Relaxed structures from a DFT study of B on Si's site at the Lomer edge dislocation in Si (Fd-3m)

They can include metastable forms and reference structures, such as a clean host or a free molecule. Learned potentials proposed many of the starting structures, and made any amorphous part.

The defect in the dipole's cell (BSi559, charge -1), relaxed in r2SCAN:
560
Lattice="19.118 -19.3038 -1.9265 19.1181 19.3038 1.9234 0 0 15.3992" pbc="T T T"
Si 19.553 -6.36 -0.225
Si 17.81 -10.257 -0.055
Si 21.518 -10.288 -0.052
Si 19.197 -17.243 -0.002
Si 21.213 -15.858 -0.004
Si 17.39 -15.833 -0.004
Si 19.624 -11.717 -0.002
Si 23.435 -11.697 -0.02
Si 12.134 -11.55 -0.003
Si 15.925 -11.641 -0.02
Si 25.433 -10.363 -0.008
Si 10.198 -10.29 -0.002
Si 14.058 -10.288 -0.005
Si 8.277 -6.471 -0.001
Si 12.123 -6.471 -0.003
Si 15.838 -6.311 -0.014
Si 23.382 -6.165 -0.013
Si 27.341 -6.034 -0.004
Si 31.27 -6.033 -0.003
Si 10.199 -5.24 -0.002
Si 6.493 -5.022 -0.001
Si 13.908 -5.027 -0.002
Si 17.641 -4.879 -0.035
Si 21.347 -4.863 -0.028
Si 25.278 -4.744 -0.005
Si 33.333 -4.739 -0.003
Si 29.306 -4.572 -0.003
Si 9.004 -1.242 -0.001
Si 11.387 -1.247 -0.001
Si 5.409 -0.763 0
Si 14.984 -0.778 -0.003
Si 1.538 -0.706 0
Si 18.849 -0.722 -0.005
Si 22.719 -0.675 -0.004
Si 35.902 -0.663 -0.003
Si 26.664 -0.544 -0.003
Si 31.961 -0.54 -0.003
Si 18.848 -18.588 1.923
Si 17.58 -14.476 1.921
Si 21.39 -14.485 1.92
Si 19.529 -13.094 1.916
Si 23.381 -13.111 1.908
Si 15.841 -12.966 1.907
Si 10.198 -9.01 1.923
Si 14.059 -9.005 1.921
Si 17.797 -8.984 1.912
Si 21.536 -8.955 1.912
Si 25.438 -8.93 1.919
Si 29.306 -8.925 1.922
Si 8.264 -7.747 1.924
Si 12.131 -7.746 1.923
Si 15.905 -7.622 1.914
Si 23.456 -7.568 1.914
Si 19.628 -7.547 1.851
Si 27.368 -7.482 1.921
Si 10.197 -3.993 1.923
Si 6.585 -3.72 1.924
Si 13.809 -3.726 1.921
Si 17.413 -3.503 1.891
Si 21.196 -3.474 1.898
Si 25.156 -3.346 1.918
Si 33.46 -3.339 1.922
Si 29.308 -3.11 1.921
Si 8.508 -2.477 1.923
Si 11.888 -2.48 1.924
Si 4.987 -2.098 1.924
Si 15.424 -2.122 1.911
Si 19.197 -2.067 1.919
Si 23.037 -2.046 1.911
Si 35.567 -2.017 1.922
Si 27.051 -1.896 1.922
Si 31.565 -1.891 1.922
Si 7.934 1.899 1.924
Si 12.451 1.89 1.924
Si 3.934 2.027 1.924
Si 16.451 2.015 1.922
Si 20.308 2.048 1.922
Si 24.104 2.095 1.923
Si 34.522 2.106 1.921
Si 27.625 2.48 1.922
Si 31.005 2.484 1.923
Si 10.193 3.11 1.924
Si 14.344 3.339 1.924
Si 6.039 3.35 1.923
Si 18.291 3.433 1.923
Si 22.116 3.456 1.923
Si 25.7 3.72 1.923
Si 32.926 3.732 1.921
Si 29.313 3.996 1.923
Si 8.245 7.489 1.922
Si 12.125 7.484 1.924
Si 16.035 7.569 1.924
Si 19.879 7.562 1.924
Si 23.614 7.622 1.923
Si 27.383 7.748 1.923
Si 10.185 8.928 1.923
Si 14.053 8.934 1.924
Si 17.954 8.955 1.924
Si 21.724 8.984 1.923
Si 25.458 9.01 1.923
Si 23.682 12.995 1.923
Si 16.108 13.138 1.924
Si 19.975 13.11 1.924
Si 18.11 14.499 1.923
Si 21.928 14.488 1.923
Si 19.197 -17.242 3.847
Si 21.214 -15.858 3.845
Si 17.388 -15.834 3.845
Si 15.9 -11.673 3.846
Si 19.627 -11.736 3.847
Si 23.462 -11.727 3.846
Si 12.131 -11.552 3.848
Si 25.443 -10.365 3.845
Si 10.196 -10.291 3.848
Si 14.054 -10.289 3.846
Si 17.787 -10.31 3.843
Si 21.547 -10.337 3.842
Si 8.275 -6.471 3.849
Si 12.118 -6.472 3.848
Si 15.832 -6.315 3.843
Si 19.531 -6.209 3.816
Si 23.391 -6.171 3.843
Si 27.346 -6.035 3.846
Si 31.272 -6.034 3.847
Si 10.196 -5.238 3.849
Si 6.492 -5.021 3.849
Si 13.904 -5.026 3.848
Si 17.587 -4.823 3.841
Si 21.387 -4.813 3.843
Si 25.282 -4.742 3.846
Si 33.334 -4.738 3.847
Si 29.308 -4.571 3.847
Si 9.005 -1.242 3.848
Si 11.388 -1.248 3.849
Si 5.409 -0.763 3.849
Si 14.99 -0.783 3.84
Si 1.538 -0.706 3.849
Si 18.848 -0.722 3.844
Si 22.715 -0.686 3.84
Si 35.902 -0.663 3.846
Si 26.663 -0.545 3.847
Si 31.961 -0.54 3.847
Si 7.545 0.546 3.848
Si 12.851 0.536 3.846
Si 3.603 0.672 3.849
Si 16.787 0.661 3.847
Si 20.655 0.701 3.845
Si 24.521 0.753 3.844
Si 34.096 0.772 3.846
Si 28.121 1.245 3.847
Si 30.505 1.25 3.847
Si 10.189 4.573 3.848
Si 14.216 4.737 3.849
Si 6.156 4.756 3.843
Si 18.111 4.803 3.849
Si 21.928 4.813 3.849
Si 25.609 5.02 3.849
Si 33.031 5.042 3.84
Si 29.317 5.243 3.847
Si 8.226 6.039 3.847
Si 12.153 6.035 3.848
Si 16.109 6.165 3.849
Si 19.975 6.193 3.849
Si 23.681 6.308 3.848
Si 27.392 6.472 3.848
Si 31.237 6.478 3.845
Si 17.954 10.347 3.849
Si 21.724 10.321 3.848
Si 25.458 10.295 3.848
Si 14.054 10.37 3.849
Si 16.035 11.735 3.849
Si 19.878 11.742 3.849
Si 23.614 11.682 3.848
Si 12.127 11.821 3.849
Si 22.117 15.845 3.848
Si 18.29 15.87 3.848
Si 20.308 17.253 3.848
Si 18.848 -18.586 5.773
Si 17.579 -14.481 5.773
Si 21.393 -14.491 5.772
Si 19.53 -13.101 5.772
Si 23.393 -13.129 5.772
Si 15.829 -12.985 5.773
Si 10.196 -9.011 5.774
Si 14.054 -9.008 5.773
Si 17.786 -8.983 5.773
Si 21.545 -8.954 5.772
Si 25.443 -8.932 5.772
Si 29.308 -8.925 5.772
Si 8.263 -7.746 5.774
Si 12.129 -7.746 5.774
Si 15.897 -7.62 5.773
Si 19.625 -7.557 5.773
Si 23.464 -7.567 5.772
Si 27.371 -7.482 5.772
Si 10.194 -3.992 5.774
Si 6.584 -3.719 5.774
Si 13.809 -3.726 5.774
Si 17.394 -3.473 5.773
Si 21.211 -3.448 5.773
Si 25.159 -3.345 5.772
Si 33.461 -3.339 5.773
Si 29.31 -3.109 5.772
Si 8.507 -2.475 5.774
Si 11.886 -2.481 5.774
Si 4.986 -2.097 5.775
Si 15.41 -2.107 5.773
Si 19.198 -2.06 5.773
Si 23.049 -2.029 5.773
Si 35.568 -2.016 5.772
Si 27.053 -1.895 5.773
Si 31.565 -1.89 5.772
Si 7.933 1.901 5.772
Si 12.455 1.886 5.774
Si 3.935 2.027 5.773
Si 16.451 2.013 5.773
Si 20.308 2.044 5.773
Si 24.1 2.086 5.773
Si 34.521 2.106 5.77
Si 27.626 2.479 5.772
Si 31.007 2.487 5.769
Si 10.194 3.108 5.773
Si 14.345 3.338 5.774
Si 6.038 3.353 5.769
Si 18.291 3.43 5.773
Si 22.116 3.454 5.773
Si 25.697 3.713 5.772
Si 32.929 3.736 5.766
Si 29.313 3.996 5.771
Si 8.252 7.486 5.773
Si 12.128 7.483 5.774
Si 16.036 7.568 5.774
Si 19.879 7.561 5.773
Si 23.613 7.622 5.773
Si 27.382 7.748 5.772
Si 10.19 8.928 5.773
Si 14.055 8.934 5.774
Si 17.954 8.955 5.774
Si 21.724 8.984 5.773
Si 25.457 9.01 5.773
Si 23.681 12.996 5.773
Si 16.109 13.138 5.774
Si 19.975 13.11 5.774
Si 18.111 14.499 5.774
Si 21.928 14.489 5.773
Si 19.197 -17.242 7.699
Si 21.214 -15.858 7.7
Si 17.389 -15.834 7.7
Si 15.9 -11.673 7.701
Si 19.627 -11.736 7.698
Si 23.462 -11.727 7.699
Si 12.13 -11.552 7.699
Si 25.443 -10.365 7.699
Si 10.195 -10.291 7.699
Si 14.054 -10.289 7.7
Si 17.786 -10.31 7.703
Si 21.547 -10.338 7.702
Si 8.275 -6.471 7.699
Si 12.118 -6.472 7.699
Si 15.832 -6.315 7.703
Si 19.531 -6.209 7.73
Si 23.391 -6.171 7.702
Si 27.346 -6.035 7.698
Si 31.272 -6.034 7.697
Si 10.196 -5.238 7.699
Si 6.492 -5.021 7.699
Si 13.904 -5.026 7.7
Si 17.587 -4.823 7.705
Si 21.388 -4.813 7.702
Si 25.282 -4.742 7.699
Si 33.334 -4.738 7.697
Si 29.308 -4.571 7.697
Si 9.004 -1.239 7.699
Si 11.387 -1.247 7.699
Si 5.409 -0.762 7.699
Si 14.989 -0.783 7.706
Si 1.538 -0.705 7.699
Si 18.849 -0.722 7.702
Si 22.716 -0.686 7.706
Si 35.902 -0.661 7.697
Si 26.666 -0.544 7.698
Si 31.961 -0.539 7.697
Si 7.543 0.55 7.699
Si 12.851 0.537 7.701
Si 3.603 0.673 7.699
Si 16.787 0.661 7.7
Si 20.656 0.701 7.7
Si 24.523 0.754 7.702
Si 34.095 0.774 7.697
Si 28.125 1.246 7.697
Si 30.509 1.256 7.698
Si 10.191 4.572 7.698
Si 6.165 4.746 7.699
Si 14.217 4.737 7.699
Si 18.112 4.803 7.698
Si 21.928 4.813 7.698
Si 25.608 5.02 7.696
Si 33.021 5.03 7.697
Si 29.315 5.242 7.697
Si 8.229 6.038 7.698
Si 12.155 6.034 7.699
Si 16.109 6.165 7.699
Si 19.975 6.193 7.698
Si 23.68 6.308 7.697
Si 27.391 6.471 7.696
Si 31.236 6.477 7.697
Si 17.954 10.347 7.699
Si 21.724 10.32 7.698
Si 25.458 10.294 7.698
Si 14.055 10.37 7.699
Si 16.036 11.735 7.699
Si 19.878 11.742 7.698
Si 23.614 11.682 7.698
Si 12.128 11.822 7.699
Si 22.116 15.846 7.698
Si 18.29 15.871 7.699
Si 20.308 17.254 7.698
Si 18.848 -18.588 9.624
Si 17.58 -14.476 9.625
Si 21.39 -14.485 9.625
Si 19.529 -13.095 9.629
Si 23.381 -13.111 9.636
Si 15.842 -12.966 9.64
Si 10.198 -9.01 9.624
Si 14.059 -9.005 9.626
Si 17.797 -8.984 9.634
Si 21.536 -8.955 9.632
Si 25.438 -8.93 9.625
Si 29.306 -8.925 9.623
Si 8.264 -7.747 9.624
Si 12.131 -7.747 9.625
Si 15.905 -7.622 9.632
Si 23.456 -7.568 9.631
Si 27.368 -7.482 9.624
Si 10.196 -3.992 9.624
Si 6.585 -3.719 9.624
Si 13.809 -3.726 9.626
Si 21.196 -3.473 9.647
Si 25.156 -3.346 9.625
Si 33.46 -3.339 9.622
Si 29.309 -3.109 9.623
Si 8.508 -2.476 9.623
Si 11.887 -2.48 9.624
Si 4.986 -2.097 9.624
Si 15.424 -2.122 9.635
Si 19.197 -2.067 9.627
Si 23.037 -2.046 9.635
Si 35.567 -2.016 9.622
Si 27.051 -1.896 9.623
Si 31.565 -1.891 9.622
Si 7.933 1.902 9.626
Si 12.45 1.89 9.624
Si 3.934 2.027 9.625
Si 16.451 2.015 9.624
Si 20.308 2.048 9.624
Si 24.104 2.096 9.623
Si 34.521 2.106 9.622
Si 27.626 2.481 9.622
Si 31.008 2.488 9.626
Si 10.193 3.11 9.624
Si 14.344 3.339 9.624
Si 6.037 3.353 9.628
Si 18.291 3.433 9.624
Si 22.116 3.457 9.624
Si 25.701 3.72 9.622
Si 32.93 3.736 9.628
Si 29.314 3.997 9.623
Si 8.252 7.486 9.624
Si 12.128 7.483 9.624
Si 16.036 7.568 9.624
Si 19.879 7.561 9.623
Si 23.613 7.622 9.622
Si 27.382 7.747 9.622
Si 10.19 8.928 9.624
Si 14.055 8.934 9.624
Si 17.954 8.955 9.624
Si 21.724 8.983 9.623
Si 25.457 9.009 9.623
Si 23.681 12.995 9.623
Si 16.109 13.138 9.624
Si 19.975 13.11 9.623
Si 18.111 14.499 9.623
Si 21.928 14.489 9.623
Si 19.628 -7.547 9.694
Si 17.413 -3.503 9.655
Si 19.197 -17.243 11.548
Si 21.213 -15.858 11.549
Si 17.39 -15.833 11.549
Si 19.624 -11.717 11.547
Si 12.134 -11.55 11.55
Si 8.277 -6.471 11.549
Si 12.122 -6.472 11.55
Si 27.341 -6.034 11.549
Si 31.27 -6.034 11.547
Si 10.199 -5.24 11.549
Si 6.493 -5.022 11.549
Si 13.908 -5.027 11.549
Si 25.278 -4.744 11.548
Si 33.333 -4.738 11.547
Si 29.306 -4.572 11.548
Si 9.004 -1.242 11.549
Si 11.387 -1.247 11.549
Si 5.409 -0.763 11.55
Si 14.984 -0.778 11.55
Si 1.538 -0.706 11.549
Si 22.72 -0.675 11.549
Si 35.903 -0.662 11.547
Si 26.664 -0.544 11.547
Si 31.961 -0.54 11.547
Si 7.544 0.547 11.549
Si 12.848 0.539 11.549
Si 16.787 0.661 11.548
Si 20.655 0.703 11.549
Si 24.526 0.761 11.547
Si 34.096 0.772 11.547
Si 28.122 1.246 11.546
Si 30.505 1.251 11.548
Si 10.189 4.573 11.55
Si 14.216 4.738 11.549
Si 18.111 4.805 11.548
Si 21.928 4.814 11.548
Si 25.61 5.022 11.548
Si 29.317 5.243 11.548
Si 12.153 6.035 11.549
Si 16.108 6.165 11.549
Si 19.975 6.194 11.548
Si 23.681 6.309 11.548
Si 27.393 6.473 11.548
Si 31.238 6.478 11.549
Si 17.954 10.347 11.549
Si 21.724 10.32 11.547
Si 25.458 10.294 11.548
Si 14.055 10.37 11.549
Si 16.035 11.735 11.549
Si 19.878 11.741 11.548
Si 23.614 11.682 11.547
Si 12.127 11.821 11.549
Si 22.117 15.846 11.548
Si 18.29 15.871 11.548
Si 20.308 17.254 11.548
Si 23.435 -11.696 11.564
Si 15.925 -11.641 11.567
Si 25.433 -10.363 11.552
Si 10.199 -10.29 11.55
Si 14.058 -10.288 11.552
Si 17.81 -10.256 11.601
Si 21.518 -10.287 11.596
Si 15.837 -6.311 11.56
Si 23.383 -6.165 11.558
Si 17.641 -4.879 11.58
Si 21.347 -4.863 11.573
Si 18.849 -0.722 11.551
Si 3.602 0.672 11.55
Si 6.156 4.756 11.555
Si 33.031 5.042 11.554
Si 8.225 6.04 11.551
Si 19.553 -6.36 11.77
Si 18.848 -18.588 13.473
Si 17.582 -14.474 13.472
Si 21.388 -14.484 13.472
Si 19.53 -13.088 13.472
Si 23.388 -13.121 13.472
Si 15.831 -12.977 13.473
Si 10.215 -9.007 13.474
Si 14.097 -9.001 13.473
Si 25.397 -8.925 13.472
Si 29.292 -8.923 13.472
Si 17.996 -8.815 13.473
Si 21.327 -8.796 13.472
Si 8.275 -7.748 13.474
Si 12.158 -7.749 13.473
Si 15.965 -7.637 13.473
B 19.626 -7.568 13.473
Si 23.387 -7.579 13.472
Si 27.344 -7.484 13.472
Si 10.195 -3.992 13.474
Si 6.584 -3.72 13.474
Si 13.808 -3.724 13.473
Si 17.395 -3.49 13.472
Si 21.217 -3.453 13.472
Si 25.16 -3.343 13.472
Si 33.461 -3.339 13.472
Si 29.31 -3.109 13.472
Si 8.507 -2.476 13.473
Si 11.886 -2.481 13.474
Si 4.986 -2.097 13.474
Si 15.415 -2.111 13.473
Si 19.197 -2.071 13.473
Si 23.049 -2.029 13.472
Si 35.567 -2.017 13.472
Si 27.054 -1.895 13.472
Si 31.565 -1.891 13.472
Si 7.934 1.899 13.474
Si 12.451 1.89 13.474
Si 3.934 2.027 13.475
Si 16.451 2.015 13.473
Si 20.308 2.049 13.473
Si 24.104 2.095 13.473
Si 34.522 2.106 13.472
Si 27.625 2.48 13.471
Si 31.005 2.485 13.472
Si 10.193 3.11 13.474
Si 14.344 3.339 13.474
Si 6.039 3.35 13.475
Si 18.29 3.433 13.473
Si 22.116 3.457 13.473
Si 25.7 3.719 13.472
Si 32.927 3.732 13.473
Si 29.313 3.996 13.472
Si 8.245 7.489 13.475
Si 12.125 7.484 13.474
Si 16.034 7.569 13.474
Si 19.879 7.562 13.473
Si 23.614 7.623 13.473
Si 27.384 7.749 13.473
Si 10.185 8.928 13.475
Si 14.053 8.934 13.474
Si 17.953 8.956 13.473
Si 21.724 8.984 13.473
Si 25.458 9.01 13.473
Si 23.682 12.995 13.472
Si 16.108 13.138 13.474
Si 19.975 13.11 13.473
Si 18.11 14.499 13.473
Si 21.928 14.488 13.473
Si 7.544 0.547 15.399
Si 12.848 0.539 15.398
Si 3.602 0.672 15.399
Si 16.787 0.661 15.397
Si 20.655 0.703 15.396
Si 24.526 0.761 15.398
Si 34.096 0.772 15.396
Si 28.122 1.246 15.397
Si 30.505 1.251 15.397
Si 10.19 4.573 15.398
Si 14.216 4.738 15.398
Si 6.16 4.751 15.398
Si 18.111 4.805 15.398
Si 21.928 4.814 15.398
Si 25.609 5.022 15.397
Si 33.023 5.034 15.397
Si 29.315 5.242 15.397
Si 8.226 6.039 15.398
Si 12.153 6.035 15.398
Si 16.108 6.165 15.399
Si 19.975 6.194 15.398
Si 23.68 6.309 15.397
Si 27.392 6.472 15.397
Si 31.235 6.477 15.397
Si 17.953 10.347 15.398
Si 21.726 10.321 15.398
Si 25.465 10.295 15.397
Si 14.049 10.371 15.398
Si 16.033 11.734 15.398
Si 19.879 11.741 15.398
Si 23.618 11.681 15.397
Si 12.118 11.821 15.398
Si 22.116 15.845 15.398
Si 18.29 15.87 15.398
Si 20.308 17.253 15.398
